Relaxed structures from a DFT study of these cases:
- an O vacancy with added 2 F near the interface of amorphous HfO2 on amorphous InGaZnO4
- an O vacancy near the interface of amorphous HfO2 on amorphous InGaZnO4

They can include metastable forms and reference structures, such as a clean host or a free molecule. Learned potentials proposed many of the starting structures, and made any amorphous part.

A periodic cell (F2Ga20Hf40In20O159Zn20), relaxed in r2SCAN:
261
Lattice="11 0 0 0 11 0 0 0 26.3517" pbc="T T T"
O 7.851 1.028 0.064
O 6.021 8.38 0.118
In 1.707 9.294 0.233
O 4.365 5.682 0.433
O 5.17 0.072 0.461
Ga 0.839 4.332 0.712
O 3.413 8.241 0.671
In 9.504 2.153 0.88
O 10.341 5.578 0.872
Zn 5.202 2.011 0.99
O 0.197 7.937 1.124
O 7.607 9.762 1.543
Zn 6.955 7.488 1.598
O 7.158 5.421 1.68
In 4.819 9.547 1.806
O 0.721 10.279 1.849
In 1.852 1.031 1.883
In 9.677 9.541 1.855
Zn 7.237 0.587 2.046
O 0.731 2.836 1.981
O 1.815 5.359 1.985
O 3.628 2.14 2.187
Ga 8.97 5.507 2.231
In 3.619 6.582 2.192
O 6.597 2.416 2.333
O 8.768 7.449 2.297
Ga 0.641 6.767 2.488
O 9.206 3.663 2.638
O 9.226 0.872 2.659
O 5.331 7.734 2.787
O 3.182 10.435 2.815
Zn 2.916 3.762 2.879
Zn 6.166 4.199 2.882
O 1.975 7.82 3.147
O 5.823 10.851 3.384
O 4.482 4.864 3.453
O 10.442 5.927 3.644
Ga 1.606 9.612 3.574
Zn 4.201 0.924 3.698
Zn 8.13 2.423 3.808
In 0.077 3.837 3.785
O 10.308 9.287 3.928
O 1.211 0.606 4.093
O 7.646 5.983 4.484
In 9.104 7.598 4.513
In 10.181 0.371 4.596
O 1.969 3.978 4.577
In 5.758 7.17 4.748
Ga 6.823 10.362 4.817
O 6.766 3.247 4.992
O 3.642 6.785 4.967
O 7.269 8.634 4.989
O 8.163 0.642 5.232
O 10.19 2.621 5.197
O 3.72 1.729 5.378
O 2.06 9.434 5.441
In 3.639 4.762 5.534
Ga 7.264 4.795 5.831
Zn 5.43 2.133 6.02
In 2.005 0.624 6.089
Ga 2.974 7.992 6.127
O 5.954 0.073 6.296
O 5.638 5.57 6.291
O 9.902 7.531 6.473
O 10.948 10.745 6.515
O 4.741 8.447 6.696
Zn 0.372 8.816 6.758
Ga 10.616 3.061 6.938
Ga 7.735 0.942 7.077
O 8.359 4.876 7.31
O 0.069 4.776 7.402
O 1.793 7.456 7.42
Ga 4.869 10.12 7.443
O 0.977 1.917 7.622
O 3.262 4.439 7.553
Ga 9.753 6.103 7.576
O 6.457 2.218 7.66
Zn 5.576 6.935 7.692
O 3.146 10.75 7.716
O 9.184 2.155 7.761
Zn 1.741 5.602 8.049
O 8.47 10.601 8.116
In 10.392 0.431 8.475
O 7.223 7.209 8.658
In 7.749 3.49 8.84
O 0.602 9.609 8.895
O 5.781 10.377 8.986
Zn 2.036 2.281 9.157
Ga 4.211 4.495 9.214
O 4.478 6.434 9.177
In 7.564 9.133 9.229
O 10.253 6.691 9.319
Ga 2.398 10.034 9.264
Zn 5.516 1.344 9.377
O 3.93 2.606 9.52
O 6.085 4.478 9.866
O 2.373 5.386 10.018
O 3.64 8.92 10.001
Ga 10.909 8.332 10.064
O 7.172 1.971 10.231
O 2.187 0.489 10.354
O 9.05 3.997 10.416
O 10.048 0.954 10.506
In 6.302 6.552 10.525
Ga 3.145 7.126 10.451
O 9.274 9.024 10.6
O 1.102 2.82 10.806
Ga 9.663 5.684 10.774
O 1.408 7.872 11.048
O 6.487 8.703 11.041
Ga 4.937 9.754 11.142
In 8.159 0.539 11.317
O 5.175 0.58 11.273
Ga 1.737 4.38 11.517
Zn 0.68 0.403 11.562
In 3.527 1.751 11.591
O 8.197 6.393 11.625
Zn 6.863 3.277 11.701
O 4.487 6.716 11.772
In 10.13 2.885 11.877
O 3.538 3.858 11.883
O 0.03 5.149 11.872
O 0.219 9.809 12.548
In 8.711 8.445 12.597
O 8.138 2.139 12.766
Ga 4.365 5.199 12.771
O 4.288 9.392 12.842
O 6.103 4.539 12.902
Ga 1.109 8.249 12.962
O 7.984 10.438 13.01
O 10.988 1.477 13.152
O 10.455 7.356 13.322
O 2.792 0.972 13.355
O 2.084 6.669 13.429
O 1.46 3.896 13.487
Zn 7.604 5.807 13.474
Zn 5.633 8.352 13.609
O 7.3 7.642 13.849
F 9.821 4.148 13.855
Hf 0.369 5.595 14.046
Zn 10.525 10.708 14.04
Zn 3.396 10.303 14.293
Hf 1.544 2.136 14.426
Hf 7.578 0.932 14.573
O 4.226 5.447 14.581
O 1.895 8.838 14.748
O 5.802 2.237 14.845
O 7.657 4.673 14.997
Hf 5.746 4.242 15.272
Hf 3.036 7.092 15.272
O 9.165 10.846 15.348
O 4.7 8.23 15.356
O 0.833 0.255 15.583
O 8.577 2.233 15.746
O 10.227 5.875 15.731
O 1.686 5.585 15.789
O 6.341 10.898 15.773
O 2.929 2.566 15.855
O 0.212 2.766 15.888
Hf 9.204 4.162 16.147
O 3.776 10.719 16.155
F 6.082 6.041 16.28
Hf 4.74 1.459 16.485
Hf 10.144 1.143 16.613
Hf 5.659 9.259 16.832
Hf 1.211 9.597 16.768
O 7.381 8.286 17.025
O 5.222 3.671 17.077
O 2.312 7.779 17.123
O 10.701 8.176 17.1
Hf 0.544 6.323 17.36
Hf 1.798 3.297 17.46
O 10.877 4.295 17.629
O 8.215 4.766 17.753
O 10.446 10.547 17.868
O 4.967 7.557 18.013
O 5.881 1.393 18.116
Hf 8.991 8.837 18.148
Hf 6.674 6.336 18.193
O 9.34 2.037 18.284
O 2.219 10.206 18.326
O 3.426 2.26 18.351
O 0.991 1.848 18.51
O 2.072 5.143 18.523
O 5.064 9.958 18.711
O 7.971 10.498 18.672
Hf 5.198 3.179 19.139
Hf 3.486 8.514 19.079
O 8.085 7.298 19.226
Hf 9.775 3.854 19.283
O 10.544 6.098 19.275
O 5.674 5.255 19.505
Hf 9.584 0.506 19.668
Hf 2.525 0.822 19.653
O 1.619 7.777 19.736
Hf 6.275 0.25 19.85
O 9.958 8.86 20.01
O 6.832 2.537 20.196
Hf 1.346 5.773 20.335
O 4.544 1.283 20.425
O 8.508 4.851 20.422
O 0.423 0.198 20.62
O 0.388 4.016 20.657
O 4.216 7.602 20.726
O 2.919 9.95 20.657
O 9.603 2.299 20.776
O 4.125 3.819 20.785
Hf 9.24 6.726 20.879
O 8.102 0.201 21.034
Hf 0.729 9.142 21.077
O 2.224 1.992 21.351
O 5.969 9.9 21.53
Hf 4.601 5.684 21.57
Hf 7.574 3.559 21.753
O 0.115 6.979 21.759
Hf 0.34 2.241 21.863
O 7.901 7.805 21.894
O 2.494 5.89 21.971
O 6.456 5.216 22.199
Hf 4.098 2.33 22.305
Hf 4.135 9.208 22.288
Hf 7.874 9.759 22.44
O 2.04 8.656 22.625
O 10.072 9.524 22.594
O 8.878 5.501 22.807
O 3.985 0.22 22.851
O 6.146 2.452 22.88
O 5.057 7.372 23.127
O 4.115 4.286 23.201
O 8.704 2.837 23.298
O 0.57 0.808 23.447
Hf 1.496 6.919 23.438
O 0.393 3.396 23.505
Hf 7.202 6.682 23.539
O 8.494 0.067 24.052
O 7.23 8.715 24.146
O 3.233 2.124 24.299
Hf 9.647 4.403 24.36
Hf 10.386 10.398 24.393
O 3.93 9.257 24.525
O 6.098 0.282 24.552
Hf 7.274 1.977 24.579
O 0.055 6 24.591
O 2.921 6.314 24.703
Hf 4.099 0.238 24.867
O 5.864 5.791 24.873
O 0.58 8.606 24.9
Hf 1.173 2.057 24.988
Hf 3.967 4.323 25.166
O 8.477 6.31 25.21
Hf 4.558 7.391 25.305
O 8.203 3.581 25.639
O 5.535 3.036 25.721
Hf 7.244 10 25.791
O 10.777 0.793 25.931
O 10.717 3.323 25.915
Hf 10.126 7.251 25.868
O 9.277 9.226 25.928
O 2.227 3.679 26.013
O 2.356 0.368 26.11
Zn 6.803 4.795 26.249

A periodic cell (F2Ga20Hf40In20O159Zn20, charge +1, net moment 1 μB), relaxed in r2SCAN:
261
Lattice="11 0 0 0 11 0 0 0 26.3517" pbc="T T T"
O 7.893 1.043 0.049
O 6.068 8.376 0.114
In 1.736 9.289 0.262
O 4.4 5.679 0.439
O 5.202 0.066 0.456
Ga 0.857 4.335 0.712
O 3.455 8.242 0.67
In 9.544 2.153 0.904
O 10.35 5.573 0.857
Zn 5.235 2.01 0.996
O 0.22 7.936 1.131
O 7.631 9.784 1.535
Zn 6.977 7.485 1.612
O 7.183 5.422 1.692
In 4.852 9.558 1.824
In 1.875 1.038 1.899
In 9.697 9.549 1.87
O 0.742 10.284 1.856
O 0.74 2.835 1.974
O 1.836 5.365 1.981
Zn 7.27 0.601 2.064
O 3.653 2.149 2.183
Ga 8.998 5.512 2.234
In 3.649 6.583 2.206
O 6.628 2.425 2.334
O 8.792 7.459 2.296
Ga 0.672 6.776 2.503
O 9.229 3.665 2.644
O 9.257 0.864 2.66
O 5.358 7.744 2.794
O 3.204 10.446 2.814
Zn 2.955 3.768 2.897
Zn 6.195 4.205 2.918
O 2.007 7.836 3.142
O 5.845 10.865 3.395
O 4.503 4.883 3.466
O 10.461 5.933 3.64
Ga 1.627 9.626 3.586
Zn 4.221 0.935 3.706
Zn 8.158 2.442 3.838
In 0.103 3.843 3.789
O 10.332 9.295 3.936
O 1.23 0.624 4.096
O 7.655 6.004 4.5
In 9.118 7.61 4.522
In 10.2 0.382 4.605
O 1.994 3.993 4.58
In 5.776 7.196 4.768
Ga 6.838 10.386 4.839
O 6.775 3.279 4.995
O 3.661 6.815 4.975
O 7.287 8.658 4.993
O 8.175 0.676 5.234
O 10.201 2.638 5.199
O 3.737 1.742 5.382
O 2.081 9.462 5.444
In 3.642 4.798 5.561
Ga 7.271 4.822 5.853
Zn 5.437 2.16 6.032
In 2.022 0.645 6.1
Ga 2.988 8.022 6.137
O 5.978 0.09 6.326
O 5.64 5.59 6.311
O 9.912 7.554 6.478
O 10.961 10.764 6.519
O 4.749 8.475 6.719
Zn 0.385 8.836 6.771
Ga 10.627 3.086 6.941
Ga 7.749 0.984 7.084
O 8.364 4.905 7.33
O 0.086 4.799 7.397
O 1.801 7.486 7.42
Ga 4.884 10.146 7.472
O 0.989 1.943 7.626
O 3.268 4.504 7.588
Ga 9.771 6.124 7.581
O 6.458 2.251 7.671
Zn 5.54 6.949 7.718
O 3.163 10.776 7.731
O 9.192 2.186 7.764
Zn 1.734 5.65 8.093
O 8.469 10.645 8.133
In 10.407 0.455 8.475
O 7.198 7.243 8.645
In 7.75 3.518 8.856
O 0.626 9.641 8.895
O 5.773 10.399 9.039
Zn 2.018 2.322 9.179
In 7.577 9.146 9.216
Ga 4.207 4.527 9.254
O 4.497 6.461 9.257
O 10.294 6.711 9.317
Ga 2.413 10.07 9.284
Zn 5.525 1.391 9.402
O 3.926 2.645 9.534
O 6.08 4.481 9.918
O 3.647 8.946 10.03
O 2.356 5.456 10.063
Ga 10.921 8.364 10.055
O 7.191 1.998 10.242
O 2.201 0.541 10.355
O 9.051 4.03 10.418
O 10.09 1.008 10.498
In 6.332 6.556 10.538
Ga 3.165 7.163 10.525
O 9.296 9.101 10.562
O 1.097 2.882 10.831
Ga 9.628 5.73 10.773
O 1.403 7.908 11.071
O 6.523 8.751 11.088
Ga 4.969 9.817 11.116
O 5.176 0.64 11.315
In 8.206 0.554 11.272
O 8.184 6.509 11.513
Zn 0.713 0.457 11.587
In 3.529 1.828 11.593
Ga 1.699 4.452 11.559
Zn 6.857 3.299 11.746
In 10.117 2.922 11.864
O 3.481 3.92 11.9
O 10.963 5.178 11.921
O 4.554 6.739 11.877
In 8.572 8.378 12.473
O 0.276 9.873 12.568
O 8.109 2.12 12.787
Ga 4.418 5.16 12.811
O 4.3 9.399 12.809
Ga 1.082 8.284 12.962
O 8.116 10.461 12.977
O 6.017 4.32 13.071
O 10.897 1.507 13.167
O 2.736 1.045 13.329
O 2.037 6.663 13.408
O 10.402 7.428 13.364
O 1.387 3.931 13.54
Zn 5.553 8.182 13.496
Zn 10.25 10.701 13.902
F 9.812 4.146 14.007
Hf 0.289 5.665 14.048
O 7.305 7.818 13.984
Zn 3.407 10.361 14.168
Hf 1.457 2.146 14.425
Hf 7.472 0.957 14.508
O 4.243 5.473 14.63
O 1.958 8.828 14.714
O 5.756 2.203 14.849
Hf 5.833 4.257 15.227
O 7.676 4.923 15.219
Hf 3.046 7.078 15.235
Zn 8.263 6.848 15.28
O 4.76 8.198 15.378
O 8.994 10.806 15.36
O 0.691 0.257 15.513
O 8.463 2.25 15.697
O 6.16 10.848 15.701
O 1.583 5.702 15.779
O 10.068 6.026 15.771
O 2.829 2.581 15.884
O 0.125 2.724 15.954
O 3.421 10.79 16.06
Hf 9.252 4.087 16.161
Hf 4.643 1.43 16.445
Hf 10.026 1.065 16.546
F 5.881 5.966 16.557
Hf 1.476 9.745 16.629
Hf 5.94 9.096 16.696
O 7.69 8.072 16.828
O 5.246 3.515 17.053
O 2.494 7.805 17.144
O 10.869 8.286 17.093
Hf 0.623 6.43 17.43
Hf 1.748 3.3 17.501
O 10.893 4.392 17.577
O 8.28 4.716 17.821
O 10.474 10.625 17.904
O 5.771 1.226 18.103
O 9.342 2.096 18.223
O 5.241 7.71 18.161
Hf 9.161 8.844 18.185
Hf 6.856 6.145 18.341
O 2.294 10.268 18.347
O 3.377 2.224 18.353
O 2.095 5.153 18.533
O 5.198 9.87 18.542
O 8.005 10.444 18.616
O 0.941 1.997 18.735
Hf 5.16 3.086 19.12
Hf 3.472 8.532 19.072
O 8.142 7.336 19.246
Hf 9.84 3.884 19.276
O 10.569 6.109 19.29
O 5.688 5.17 19.53
Hf 9.654 0.576 19.626
Hf 2.512 0.848 19.712
O 1.628 7.771 19.686
Hf 6.36 0.242 19.869
O 10.031 8.835 20.017
O 6.843 2.445 20.139
O 4.549 1.238 20.411
O 8.498 4.857 20.386
Hf 1.395 5.785 20.374
O 0.446 0.193 20.638
O 2.97 9.92 20.639
O 0.389 4.078 20.72
O 4.207 7.562 20.698
O 9.615 2.341 20.757
O 4.142 3.779 20.791
Hf 9.289 6.707 20.924
O 8.175 0.183 20.987
Hf 0.759 9.145 21.107
O 2.238 2 21.42
O 6.014 9.896 21.474
Hf 4.63 5.651 21.598
Hf 7.598 3.51 21.71
O 0.175 6.999 21.766
Hf 0.349 2.273 21.891
O 7.939 7.809 21.885
O 2.53 5.881 22.005
O 6.505 5.185 22.194
Hf 4.128 2.309 22.328
Hf 4.179 9.182 22.29
Hf 7.933 9.757 22.434
O 2.093 8.658 22.625
O 10.114 9.515 22.594
O 4.026 0.194 22.847
O 6.188 2.425 22.838
O 8.943 5.53 22.779
O 5.099 7.351 23.098
O 4.16 4.269 23.212
O 8.734 2.854 23.271
O 0.578 0.823 23.449
O 0.429 3.412 23.521
Hf 7.234 6.679 23.531
Hf 1.536 6.931 23.477
O 8.532 0.071 24.032
O 7.251 8.727 24.123
O 3.268 2.103 24.305
Hf 9.673 4.418 24.362
Hf 10.415 10.403 24.411
O 3.987 9.236 24.51
O 6.129 0.296 24.552
Hf 7.307 1.988 24.58
O 0.091 6.004 24.6
O 2.966 6.31 24.711
Hf 4.129 0.219 24.875
O 5.901 5.796 24.873
O 0.62 8.605 24.905
Hf 1.204 2.05 25.001
Hf 3.996 4.324 25.183
O 8.512 6.314 25.182
Hf 4.604 7.389 25.325
O 8.218 3.604 25.609
O 5.566 3.035 25.717
Hf 7.27 10.009 25.792
O 10.812 0.783 25.937
O 10.733 3.317 25.911
Hf 10.151 7.256 25.875
O 9.301 9.228 25.919
O 2.249 3.679 26.01
O 2.386 0.356 26.108
Zn 6.82 4.795 26.266

A periodic cell (F2Ga20Hf40In20O159Zn20, charge +2), relaxed in r2SCAN:
261
Lattice="11 0 0 0 11 0 0 0 26.3517" pbc="T T T"
O 7.926 1.054 0.048
O 6.096 8.379 0.115
In 1.753 9.29 0.283
O 4.433 5.681 0.427
O 5.225 0.066 0.454
Ga 0.874 4.337 0.71
O 3.482 8.247 0.655
O 10.355 5.566 0.828
In 9.571 2.151 0.927
Zn 5.245 2.015 0.994
O 0.231 7.929 1.136
O 7.655 9.797 1.531
Zn 6.985 7.483 1.62
O 7.196 5.426 1.689
In 4.867 9.566 1.83
In 1.885 1.04 1.909
In 9.707 9.527 1.885
O 0.747 10.284 1.867
O 0.747 2.836 1.973
O 1.849 5.371 1.977
Zn 7.283 0.605 2.08
O 3.663 2.156 2.183
Ga 9.016 5.515 2.217
In 3.668 6.583 2.187
O 6.632 2.428 2.338
O 8.796 7.458 2.31
Ga 0.695 6.783 2.519
O 9.239 3.672 2.639
O 9.256 0.881 2.689
O 5.364 7.748 2.796
O 3.213 10.456 2.812
Zn 2.97 3.775 2.903
Zn 6.207 4.21 2.92
O 2.034 7.848 3.131
O 5.856 10.864 3.409
O 4.516 4.897 3.471
O 10.473 5.934 3.635
Ga 1.643 9.633 3.594
Zn 4.237 0.944 3.706
Zn 8.171 2.452 3.849
In 0.107 3.841 3.791
O 10.327 9.285 3.952
O 1.222 0.628 4.102
O 7.645 5.997 4.514
In 9.111 7.599 4.538
In 10.191 0.372 4.619
O 1.998 3.995 4.581
In 5.766 7.187 4.772
Ga 6.83 10.376 4.866
O 6.781 3.269 5.01
O 3.654 6.819 4.994
O 7.275 8.646 5.011
O 10.184 2.655 5.206
O 8.171 0.66 5.267
O 3.737 1.744 5.381
O 2.084 9.472 5.447
In 3.636 4.802 5.57
Ga 7.258 4.818 5.866
Zn 5.434 2.157 6.035
In 2.016 0.653 6.099
Ga 2.975 8.028 6.149
O 5.626 5.583 6.33
O 5.966 0.075 6.359
O 9.883 7.549 6.509
O 10.951 10.757 6.532
O 4.73 8.469 6.754
Zn 0.356 8.832 6.788
Ga 10.606 3.105 6.948
Ga 7.73 0.98 7.105
O 8.333 4.914 7.359
O 1.777 7.502 7.429
O 0.046 4.812 7.461
Ga 4.854 10.142 7.497
O 0.969 1.955 7.612
O 3.244 4.528 7.601
Ga 9.728 6.139 7.637
O 6.435 2.249 7.685
Zn 5.509 6.939 7.738
O 3.136 10.785 7.742
O 9.176 2.198 7.777
Zn 1.709 5.666 8.095
O 8.437 10.661 8.19
In 10.391 0.468 8.474
O 7.169 7.236 8.684
In 7.735 3.519 8.864
O 0.562 9.636 8.924
O 5.734 10.377 9.085
Zn 1.99 2.335 9.167
In 7.54 9.141 9.248
Ga 4.185 4.53 9.26
O 4.476 6.458 9.299
Ga 2.353 10.07 9.275
Zn 5.513 1.413 9.41
O 10.177 6.74 9.393
O 3.895 2.655 9.53
O 6.054 4.473 9.935
O 3.593 8.934 9.99
O 2.31 5.495 10.079
Ga 10.847 8.394 10.114
O 7.19 1.994 10.237
O 2.161 0.549 10.346
O 10.09 1.029 10.498
O 8.906 4.081 10.535
In 6.3 6.536 10.548
Ga 3.111 7.183 10.54
O 9.21 9.124 10.624
O 1.057 2.922 10.801
Ga 9.532 5.777 10.871
O 1.341 7.923 11.108
Ga 4.913 9.855 11.056
In 8.211 0.55 11.25
O 6.445 8.724 11.156
O 5.153 0.669 11.306
Zn 0.703 0.447 11.608
In 3.498 1.836 11.576
Ga 1.663 4.476 11.552
Zn 6.901 3.347 11.736
O 8.088 6.54 11.67
In 10.109 2.923 11.843
O 3.445 3.926 11.893
O 10.917 5.191 11.937
O 4.528 6.722 11.93
In 8.447 8.431 12.564
O 0.184 9.867 12.559
O 4.171 9.418 12.708
O 8.096 2.118 12.784
Ga 4.409 5.109 12.836
Ga 0.99 8.288 12.992
O 8.059 10.486 12.972
O 6.029 4.324 13.1
O 10.867 1.514 13.165
O 2.678 1.043 13.29
Zn 5.409 8.082 13.272
O 1.961 6.651 13.404
O 10.287 7.424 13.412
O 1.339 3.915 13.533
Zn 10.21 10.726 13.909
F 9.742 4.151 14.01
Hf 0.258 5.636 14.048
Zn 3.367 10.346 14.123
O 7.132 8.049 14.246
Hf 1.439 2.131 14.429
Hf 7.443 1.001 14.474
O 4.2 5.426 14.652
O 1.861 8.803 14.716
O 5.734 2.206 14.866
Zn 8.343 6.846 15.216
Hf 2.971 7.043 15.21
O 4.638 8.169 15.176
Hf 5.809 4.261 15.266
O 7.639 4.979 15.318
O 8.93 10.799 15.36
O 0.641 0.252 15.482
O 6.112 10.802 15.578
O 8.433 2.258 15.706
O 1.562 5.64 15.785
O 10.079 5.998 15.78
O 2.824 2.586 15.877
O 0.091 2.704 15.95
O 3.342 10.819 15.99
Hf 9.279 4.061 16.157
Hf 6.124 8.916 16.206
Hf 4.625 1.374 16.449
Hf 9.99 1.042 16.54
Hf 1.447 9.761 16.616
F 5.776 6.061 16.653
O 7.812 7.929 16.855
O 5.296 3.49 17.074
O 2.477 7.789 17.127
O 10.866 8.268 17.105
Hf 0.623 6.417 17.433
Hf 1.771 3.31 17.499
O 10.912 4.374 17.574
O 8.344 4.636 17.851
O 10.537 10.613 17.878
O 5.293 8.031 18.02
O 5.733 1.087 18.106
O 9.377 2.063 18.237
Hf 9.179 8.831 18.209
O 5.34 9.531 18.214
O 3.404 2.22 18.336
Hf 7.017 6.062 18.296
O 2.336 10.288 18.316
O 2.116 5.157 18.532
O 8.08 10.473 18.638
O 0.966 2.04 18.777
Hf 3.407 8.541 19.04
Hf 5.198 3.068 19.116
Hf 9.914 3.837 19.291
O 10.598 6.101 19.293
O 8.166 7.319 19.284
O 5.747 5.183 19.46
Hf 9.734 0.553 19.634
Hf 2.557 0.859 19.717
O 1.624 7.789 19.686
Hf 6.465 0.291 19.882
O 10.052 8.872 20.026
O 6.896 2.422 20.122
O 4.596 1.249 20.408
O 8.537 4.819 20.361
Hf 1.43 5.789 20.378
O 0.527 0.179 20.639
O 4.253 7.545 20.588
O 3.068 9.928 20.59
O 9.684 2.318 20.771
O 4.199 3.791 20.766
O 0.427 4.095 20.752
Hf 9.321 6.656 20.941
O 8.245 0.203 21.011
Hf 0.752 9.15 21.14
O 2.288 2.01 21.421
O 6.073 9.9 21.418
Hf 4.672 5.672 21.562
Hf 7.65 3.512 21.727
O 0.202 6.996 21.772
Hf 0.403 2.278 21.916
O 8.014 7.804 21.904
O 2.579 5.907 21.992
O 6.541 5.188 22.165
Hf 4.172 2.319 22.325
Hf 4.232 9.196 22.258
Hf 7.979 9.754 22.436
O 2.147 8.664 22.594
O 10.163 9.519 22.6
O 4.077 0.192 22.832
O 6.232 2.433 22.826
O 8.961 5.479 22.757
O 5.128 7.349 23.038
O 4.192 4.274 23.194
O 8.775 2.843 23.286
O 0.613 0.823 23.457
O 0.472 3.416 23.536
Hf 7.257 6.678 23.519
Hf 1.58 6.944 23.477
O 8.562 0.055 24.037
O 7.245 8.734 24.108
O 3.302 2.1 24.298
Hf 9.704 4.418 24.378
Hf 10.445 10.408 24.435
O 4.034 9.233 24.482
O 6.156 0.312 24.556
Hf 7.333 2.002 24.595
O 0.128 6.007 24.584
O 3.005 6.313 24.701
Hf 4.157 0.213 24.87
O 5.925 5.809 24.856
O 0.661 8.608 24.903
Hf 1.239 2.045 25.014
O 8.551 6.329 25.144
Hf 4.014 4.331 25.167
Hf 4.639 7.402 25.317
O 8.229 3.63 25.605
O 5.587 3.045 25.714
Hf 7.294 10.014 25.791
O 10.845 0.775 25.95
O 10.752 3.302 25.914
Hf 10.184 7.257 25.861
O 9.323 9.219 25.911
O 2.271 3.686 26.006
O 2.415 0.352 26.107
Zn 6.812 4.795 26.271
